Relaxed structures: amorphous Zn54Al31Ga15 oxide

A learned potential made each cell by melting and quenching, and DFT then relaxed it at 0 K.

A cell of the glass, with its volume free (Al14Ga6O54Zn24), relaxed in r2SCAN+rVV10:
98
Lattice="10.5313 0 0 0 10.5313 0 0 0 10.5313" pbc="T T T"
Zn 10.513 3.049 0.098
O 6.585 3.756 0.249
Ga 7.235 9.898 0.403
Zn 8.331 4.923 0.455
O 10.39 4.98 0.516
O 1.176 10.129 0.52
O 3.852 3.31 0.677
Al 5.132 4.538 0.86
Al 7.389 2.39 1.026
O 3.618 0.326 1.138
O 8.925 9.549 1.17
O 8.958 2.888 1.549
O 0.202 7.265 1.482
O 3.61 7.761 1.58
Al 1.964 0.592 1.819
O 0.972 2.143 1.795
O 7.852 6.149 1.85
O 6.274 9.286 1.849
Ga 4.449 9.39 1.849
Zn 4.625 1.746 2.012
Zn 8.845 7.696 2.08
Zn 2.471 3.47 2.233
Zn 1.765 7.931 2.222
O 6.398 2.019 2.422
Zn 0.308 5.458 2.395
O 5.014 4.901 2.541
O 2.262 5.252 2.763
O 1.487 9.837 3.019
Ga 10.132 2.642 3.079
Zn 10.019 10.032 3.13
O 3.085 1.817 3.204
Zn 6.712 5.586 3.211
Ga 3.87 6.049 3.505
O 9.263 1.117 3.734
O 9.897 4.434 3.711
O 4.389 9.723 3.711
Zn 7.433 1.389 3.806
O 9.202 8.454 3.804
Zn 6.162 8.878 3.937
O 5.533 7.074 3.996
O 2.486 7.441 4.135
Ga 2.752 9.244 4.388
O 0.899 2.425 4.65
Al 2.489 1.692 4.842
O 6.932 4.834 5.016
Zn 8.94 5.375 5.072
O 3.922 5.311 5.338
O 7.284 9.564 5.429
O 2.282 0.035 5.502
O 6.616 1.864 5.456
Zn 2.045 6.03 5.51
Al 8.793 8.554 5.489
Zn 5.663 6.277 5.776
Al 0.128 3.166 6.063
Al 7.138 3.449 6.103
O 3.499 2.098 6.236
O 8.806 6.912 6.159
Al 6.706 0.381 6.434
O 8.917 3.712 6.362
O 1.098 4.584 6.352
O 9.994 9.184 6.577
Zn 0.734 0.009 6.709
Zn 4.126 3.877 6.668
O 10.508 1.747 7.11
O 1.876 7.251 7.056
O 5.183 10.241 7.157
Zn 10.447 7.376 7.317
Al 3.747 0.799 7.459
O 6.109 3.767 7.514
O 5.802 7.072 7.475
O 7.607 1.093 7.73
Zn 1.852 5.351 8.092
O 2.347 10.377 8.06
Zn 9.131 4.574 8.227
Al 9.212 1.498 8.31
Ga 5.539 8.699 8.266
O 3.479 4.426 8.434
Zn 2.483 8.439 8.368
O 0.028 5.805 8.573
Zn 5.918 5.444 8.659
O 4.333 1.783 8.822
Zn 6.291 2.167 8.891
Zn 8.214 7.482 9.046
O 7.812 5.679 9.181
O 9.949 0.258 9.258
O 9.048 2.951 9.266
O 7.039 8.942 9.34
O 4.134 8.507 9.414
Zn 1.393 0.765 9.46
Al 3.296 3.044 9.52
O 1.625 2.616 9.625
O 10.011 8.018 9.602
O 2.086 6.833 9.922
Al 0.361 6.525 10.247
O 4.926 5.902 10.331
Al 10.168 9.558 10.447
O 7.004 1.098 10.452
Al 3.716 7.136 10.452

A cell of the glass, with its volume free (Al13Ga7O54Zn24), relaxed in r2SCAN+rVV10:
98
Lattice="10.578 0 0 0 10.578 0 0 0 10.578" pbc="T T T"
O 4.068 2.449 0.006
Al 2.438 6.808 0.034
Zn 0.085 8.253 0.041
O 6.804 1.86 0.112
O 5.917 4.41 0.063
O 3.406 5.214 0.38
O 4.131 7.48 0.43
Al 5.169 5.986 0.518
Zn 0.673 2.062 0.741
Zn 6.078 0.104 0.756
Al 5.575 2.845 0.825
Zn 2.668 9.937 0.996
Ga 9.194 0.1 1.14
O 8.349 5.922 1.087
O 0.975 6.521 1.062
Zn 10.092 5.064 1.182
O 7.623 9.794 1.359
O 10.334 9.268 1.696
O 4.419 0.025 1.763
Zn 3.127 3.921 1.781
O 5.77 6.18 2.208
O 9.766 1.45 2.318
O 2.061 2.414 2.258
O 4.947 3.008 2.462
Al 7.49 6.003 2.617
O 2.313 9.306 2.836
Zn 3.66 1.453 2.907
Zn 1.161 6.1 2.946
O 10.45 4.601 3.118
Zn 7.589 9.064 3.124
Al 0.632 9.181 3.215
O 2.885 5.175 3.417
Zn 4.12 9.44 3.402
O 7.533 4.46 3.498
Zn 4.449 6.364 3.486
Zn 0.785 2.835 3.573
O 8.174 7.292 3.567
Al 9.312 0.982 3.972
Zn 5.998 3.399 4.012
O 7.746 0.269 4.14
O 0.643 7.576 4.114
O 5.89 9.11 4.106
Ga 9.114 4.236 4.408
O 10.524 10.322 4.392
O 4.264 0.612 4.607
O 9.7 2.505 4.838
O 3.927 7.586 4.835
Al 6.131 0.358 4.925
Al 2.895 4.37 5.056
Zn 9.263 7.211 5.146
O 1.884 2.973 5.215
Ga 2.123 7.453 5.304
O 6.367 2.1 5.441
O 4.594 4.072 5.363
O 9.158 5.371 5.818
Ga 5.547 8.242 5.768
O 2.045 5.708 5.915
Zn 0.105 9.803 6.292
Zn 0.45 2.586 6.446
Zn 3.766 0.365 6.497
O 6.305 6.762 6.466
O 9.195 8.452 6.545
O 1.769 8.752 6.45
O 5.714 9.971 6.456
Al 5.403 3.026 6.622
Zn 7.699 5.43 7.04
O 10.515 0.985 7.384
Zn 4.88 5.92 7.462
O 6.249 4.22 7.616
O 4.866 1.735 7.713
Ga 1.793 5.265 7.716
O 0.491 4.005 7.798
O 3.517 4.571 7.819
O 4.084 7.769 7.985
Zn 6.244 0.267 8.123
O 2.833 10.43 8.068
Al 9.118 8.846 8.234
Ga 2.201 8.531 8.294
O 8.1 10.336 8.282
O 8.645 2.742 8.447
Al 9.153 1.105 8.575
O 0.256 9.171 8.572
O 8.564 5.299 8.918
O 1.754 6.618 8.903
Zn 1.063 0.335 8.959
Al 9.772 3.997 8.976
Zn 7.001 3.394 9.265
Zn 3.752 0.904 9.475
Zn 3.861 3.887 9.472
Ga 4.986 8.252 9.527
O 5.288 10.039 9.631
O 8.902 7.921 9.699
O 6.256 6.864 9.845
Al 7.979 6.511 10.053
O 9.837 0.834 10.166
O 2.069 8.596 10.284
O 1.967 0.848 10.528
O 10.521 3.71 10.532

A cell of the glass, with its volume free (Al15Ga7O58Zn25), relaxed in r2SCAN+rVV10:
105
Lattice="10.8279 0 0 0 10.8279 0 0 0 10.8279" pbc="T T T"
Ga 2.617 6.893 0.073
O 4.527 4.117 0.561
O 5.264 1.325 0.84
Ga 10.736 5.251 0.785
Ga 10.393 8.448 0.768
O 6.274 7.695 1.029
O 1.036 9.488 0.96
Zn 3.368 0.867 1.11
Zn 2.674 3.906 1.066
Zn 0.321 2.229 1.209
Zn 6.358 10.817 1.488
O 9.778 1.01 1.626
Zn 6.626 5.734 1.716
O 2.849 7.713 1.749
Zn 5.531 2.988 1.805
O 10.812 6.841 1.769
O 2.16 2.193 1.87
Al 7.539 8.418 2.04
O 9.12 9.152 1.968
O 10.682 3.97 2.063
O 7.142 3.951 2.357
Al 1.841 9.331 2.533
O 2.459 5.044 2.642
Zn 4.668 7.939 2.616
O 3.289 10.386 2.667
O 6.431 9.536 2.822
Ga 1.49 6.512 2.936
Ga 9.735 10.627 2.986
O 7.765 7.024 3.065
O 5.35 6.18 3.369
O 4.413 2.889 3.526
O 0.537 10.093 3.649
Zn 2.525 1.931 3.749
Al 0.147 3.865 3.82
Zn 3.957 4.805 3.803
Al 7.874 3.796 3.941
Zn 9.44 6.625 3.936
O 1.679 8.067 3.918
O 9.457 3.105 4.248
O 0.245 5.616 4.266
Al 4.035 10.375 4.306
O 8.6 0.024 4.398
O 4.407 8.678 4.495
Al 6.64 6.553 4.587
O 1.365 3.05 4.748
Zn 6.926 9.951 4.699
O 5.456 0.436 4.828
O 8.003 5.347 4.811
Ga 5.269 2.267 5.064
O 7.014 2.785 5.1
Al 0.514 8.948 5.145
O 2.813 0.468 5.184
O 9.804 8.077 5.197
Zn 8.731 1.668 5.347
Zn 3.241 7.465 5.303
O 3.119 5.519 5.445
O 7.059 8.11 5.624
Zn 1.08 5.845 6.038
O 5.849 5.823 6.125
O 4.26 3.249 6.349
O 1.408 7.776 6.375
O 0.431 10.297 6.398
Zn 2.116 3.171 6.529
Al 8.66 8.004 6.522
Al 2.059 0.171 6.742
Zn 7.637 4.96 6.739
Al 4.276 5.27 6.819
O 8.969 1.276 7.206
Zn 5.849 7.595 7.223
O 3.951 7.097 7.333
O 1.344 4.685 7.48
O 8.564 6.529 7.465
O 1.695 1.625 7.647
O 8.86 9.367 7.602
Al 9.994 10.709 7.583
O 2.882 9.868 7.779
Ga 2.477 8.094 7.863
Zn 5.308 2.928 8.004
O 7.344 3.637 8.01
O 6.127 1.249 8.312
Al 7.775 1.961 8.293
O 4.61 4.647 8.486
O 6.522 7.979 8.961
Zn 0.572 4.386 9.124
O 10.618 0.206 9.213
Al 1.179 1.365 9.33
Zn 8.412 6.448 9.394
Zn 8.06 9.168 9.358
O 1.865 7.955 9.595
Zn 5.548 0.287 9.825
O 8.357 2.097 9.926
O 9.701 5.041 10.115
Al 5.11 5.111 10.09
Zn 2.55 9.725 10.077
O 2.548 0.755 10.21
O 0.651 2.785 10.175
Zn 8.07 3.881 10.218
O 4.354 6.695 10.308
O 9.234 7.937 10.321
Al 5.45 8.086 10.343
O 4.549 9.569 10.442
O 6.857 5.342 10.472
Zn 9.16 0.567 10.701
O 7.395 10.387 10.681
O 1.636 5.312 10.795

A cell of the glass, with its volume free (Al13Ga7O54Zn24), relaxed in r2SCAN+rVV10:
98
Lattice="10.687 0 0 0 10.687 0 0 0 10.687" pbc="T T T"
O 2.637 3.043 0.004
Zn 7.527 9.278 0
Zn 5.137 4.201 0.065
O 4.003 8.128 0.254
O 5.361 2.408 0.44
O 8.144 3.331 0.414
O 1.165 9.258 0.392
Ga 7.092 1.819 0.563
O 5.324 6.053 0.565
Ga 3.691 1.563 0.819
Al 2.348 4.5 0.986
O 0.616 4.859 1.325
O 8.394 5.974 1.271
Ga 10.422 9.018 1.497
Zn 0.499 1.491 1.579
O 6.616 8.898 1.664
Zn 9.344 4.194 1.844
Zn 5.068 7.641 1.802
O 4.561 0.252 1.961
O 7.346 0.917 2.194
O 2.299 1.563 2.239
O 3.445 4.202 2.318
O 10.28 10.585 2.436
Al 6.098 10.344 2.509
O 9.74 2.455 2.798
Ga 8.657 6.81 2.841
O 10.287 7.769 2.784
Zn 0.655 6.054 2.888
Al 8.921 0.895 2.993
Zn 3.295 0.133 3.443
Ga 2.94 2.898 3.465
O 9.579 5.307 3.612
O 4.648 7.756 3.722
O 2.198 9.33 3.684
O 2.117 6.42 3.972
O 7.746 7.589 4.177
Al 2.957 7.892 4.277
Zn 0.433 9.915 4.272
O 6.024 10.076 4.272
O 8.727 0.22 4.542
O 3.771 1.65 4.644
Zn 10.393 2.613 4.657
O 1.593 3.397 4.652
Ga 6.127 8.178 4.825
O 0.512 0.949 5.209
Zn 2.2 5.088 5.351
Al 7.29 10.665 5.408
Zn 9.545 5.342 5.5
Zn 8.914 8.27 5.669
Zn 2.167 1.811 5.926
O 0.032 8.82 5.933
O 9.215 3.423 6.065
O 3.014 7.915 6.098
O 6.847 1.394 6.281
O 5.784 7.066 6.337
O 7.352 9.198 6.337
Zn 4.874 1.005 6.376
O 3.775 5.077 6.488
O 0.649 5.488 6.476
O 8.743 6.596 6.721
O 2.415 0.041 6.889
Al 7.745 2.763 6.885
Al 4.146 6.732 6.85
Zn 0.404 10.662 6.899
O 6.444 3.958 6.998
Zn 0.652 7.328 6.968
Zn 7.052 5.763 7.15
O 4.796 9.945 7.322
Zn 0.161 3.849 7.371
Al 3.181 9.202 7.428
O 4.137 2.381 7.524
Al 4.728 3.998 7.552
O 1.229 2.314 7.758
Zn 6.165 8.764 7.879
Zn 2.884 1.257 8.441
O 4.037 7.524 8.39
O 8.572 2.427 8.474
O 10.094 10.355 8.509
Zn 8.808 7.096 8.66
O 1.942 9.041 8.728
O 0.009 7.34 8.894
O 4.725 4.996 9.01
O 7.878 5.316 9.05
O 10.464 4.302 9.317
O 7.146 7.939 9.286
Al 9.226 0.944 9.374
Al 8.752 3.885 9.544
Al 0.222 9.057 9.497
Zn 1.033 2.725 9.679
Al 4.078 6.577 9.927
O 3.26 0.435 10.107
O 7.69 0.478 10.124
Zn 0.659 5.895 10.064
Ga 2.858 9.362 10.39
O 10.419 1.569 10.517
O 2.547 5.836 10.517
Zn 7.115 6.328 10.592
O 9.435 8.881 10.654

A cell of the glass, with its volume free (Al14Ga6O54Zn24), relaxed in r2SCAN+rVV10:
98
Lattice="10.526 0 0 0 10.526 0 0 0 10.526" pbc="T T T"
Al 4.056 0.838 0.077
O 8.48 9.946 0.167
O 0.639 7.776 0.378
Ga 6.751 9.249 0.445
O 3.757 7.444 0.482
Zn 8.143 5.722 0.747
O 5.136 2.3 0.761
Zn 0.213 3.868 0.784
Zn 2.083 6.549 0.896
O 6.151 5.51 1.036
O 10.329 1.402 1.165
Al 6.77 2.487 1.38
Al 8.991 0.382 1.603
O 8.087 7.548 1.594
Zn 3.489 2.696 1.732
O 3.574 0.452 1.753
O 9.33 4.601 1.797
Zn 9.966 8.004 1.825
Zn 4.027 8.744 1.797
O 7.41 1.015 2.087
O 5.955 9.025 2.139
O 1.664 3.376 2.155
Al 5.711 4.967 2.681
O 6.907 3.621 2.767
O 2.121 6.135 2.804
O 9.607 9.882 2.821
Zn 0.454 1.92 2.93
O 4.143 4.209 2.9
Al 6.965 7.77 2.922
O 2.718 8.912 3.227
Al 8.629 3.964 3.275
Al 2.443 4.51 3.276
Al 3.154 0.07 3.392
O 6.106 6.401 3.615
Zn 6.549 0.358 3.755
O 10.456 7.625 3.758
O 9.471 2.573 3.946
Ga 1.74 7.527 3.937
O 1.931 1.153 3.992
Al 9.484 9.009 4.314
O 4.657 0.106 4.35
O 7.793 8.405 4.377
O 8.521 5.13 4.545
O 1.94 3.943 4.863
O 7.604 0.498 5.344
Al 1.957 2.252 5.35
Zn 7.394 6.548 5.251
O 2.327 7.062 5.617
Zn 8.881 1.899 5.741
Zn 9.738 5.026 5.932
O 10.164 9.422 5.86
Ga 4.143 0.181 6.136
O 3.549 1.959 6.104
Zn 2.302 5.224 6.343
O 0.587 1.848 6.375
O 4.346 4.86 6.373
Zn 7.107 9.444 6.356
O 6.325 7.537 6.649
O 2.6 9.758 6.585
O 8.634 6.474 6.888
Zn 0.793 0.013 6.96
Zn 9.926 7.907 7.017
Al 2.453 8.056 7.042
Al 4.132 3.27 7.142
O 8.885 3.389 7.123
O 0.562 5.25 7.235
Ga 5.064 6.309 7.197
O 5.422 10.14 7.3
Zn 0.492 3.318 7.674
O 2.576 3.631 7.914
Zn 8.059 4.792 8.049
O 3.828 7.457 7.973
O 8.37 8.855 8.047
O 5.395 2.653 8.134
O 1.047 7.873 8.104
O 8.178 0.98 8.332
Zn 6.284 0.998 8.412
Ga 7.496 7.231 8.397
O 6.283 5.608 8.508
Zn 4.585 9.093 8.866
O 0.229 10.461 8.924
Al 9.014 10.162 9.012
Zn 0.257 6.224 9.096
Zn 8.776 2.565 9.166
O 8.791 6.085 9.45
O 0.073 2.97 9.523
Al 2.657 3.944 9.631
Zn 5.731 3.699 9.736
O 6.216 7.898 9.74
O 3.081 10.114 9.687
Zn 1.492 9.042 9.756
O 4.142 4.815 9.893
Zn 1.02 1.332 10.126
O 5.623 10.521 10.09
O 2.784 2.246 10.289
O 1.454 5.101 10.254
Ga 5.092 6.375 10.322
O 7.496 3.165 10.442

A cell of the glass, with its volume free (Al13Ga7O53Zn23), relaxed in r2SCAN+rVV10:
96
Lattice="10.5428 0 0 0 10.5428 0 0 0 10.5428" pbc="T T T"
O 4.936 10.424 0.149
Zn 3.655 5.896 0.331
Ga 2.613 8.391 0.3
Zn 5.937 8.697 0.443
Al 10.085 10.337 0.499
Zn 6.906 4.219 0.568
O 1.077 0.601 0.838
Zn 5.927 1.295 0.921
O 1.19 3.727 1.042
Ga 10.044 4.433 1.094
O 4.234 7.806 1.176
O 8.581 3.307 1.274
O 3.933 4.51 1.533
O 7.382 8.071 1.589
O 9.056 0.325 1.802
O 2.129 9.108 1.909
Al 2.505 3.733 2.195
Al 2.078 0.407 2.346
O 6.679 5.199 2.261
O 2.911 2.04 2.403
Zn 8.578 9.181 2.594
O 5.955 1.47 2.746
O 9.708 5.358 2.656
Al 3.858 8.738 2.774
Ga 6.561 7.081 2.933
Zn 5.06 4.588 3.127
O 3.653 10.463 3.146
Zn 8.067 3.943 3.198
O 10.073 8.236 3.326
O 5.54 8.634 3.404
Zn 9.645 1.093 3.491
Al 4.34 1.541 3.524
O 2.047 4.46 3.696
O 0.966 0.303 3.796
Al 9.566 6.678 3.817
Zn 1.265 8.721 3.766
Zn 6.324 10.355 3.829
O 2.976 7.884 4.109
O 9.514 2.913 4.156
Zn 0.274 4.301 4.202
O 4.498 3.19 4.296
O 7.879 6.839 4.31
O 5.336 6.205 4.388
O 8.173 10.465 4.387
O 5.006 0.765 5.141
O 7.221 4.038 5.058
O 10.521 6.035 5.117
Zn 3.032 4.091 5.307
Al 4.092 7.175 5.261
Ga 6.852 5.781 5.469
Zn 1.327 1.003 5.609
Zn 5.795 2.689 5.723
Zn 8.818 3.128 6.075
Ga 8.359 0.335 6.17
O 3.483 5.804 6.216
O 9.985 1.287 6.318
O 2.273 2.543 6.309
O 4.774 8.496 6.275
Al 4.24 10.212 6.269
O 2.501 10.096 6.5
O 7.364 1.831 6.752
Zn 0.023 6.65 6.832
O 6.853 6.21 7.221
O 9.418 4.53 7.324
O 8.005 9.493 7.312
O 4.823 3.125 7.423
O 1.74 7.295 7.619
Zn 6.192 8.986 7.603
Al 3.136 2.889 7.813
Al 1.837 9.053 7.771
O 4.974 0.15 7.866
Al 2.904 5.966 7.87
O 0.239 9.663 7.926
Zn 10.368 1.012 8.183
Zn 6.14 1.992 8.294
O 2.23 4.386 8.311
O 9.419 7.189 8.281
Zn 0.346 4.14 8.55
Ga 8.442 5.592 8.492
Al 5.927 6.415 8.733
Ga 9.185 9.039 8.72
O 4.239 6.153 8.992
O 3.013 1.728 9.175
O 6.331 8.036 9.23
Al 3.935 0.204 9.306
O 2.792 9.377 9.263
O 10.431 2.479 9.367
O 9.052 0.281 9.622
O 6.987 5.312 9.587
O 9.832 5.219 9.971
O 6.673 2.401 10.1
Zn 0.086 6.956 10.127
Zn 8.626 2.026 10.348
Zn 1.542 2.192 10.408
O 1.93 6.748 10.48
O 10.005 8.679 10.488
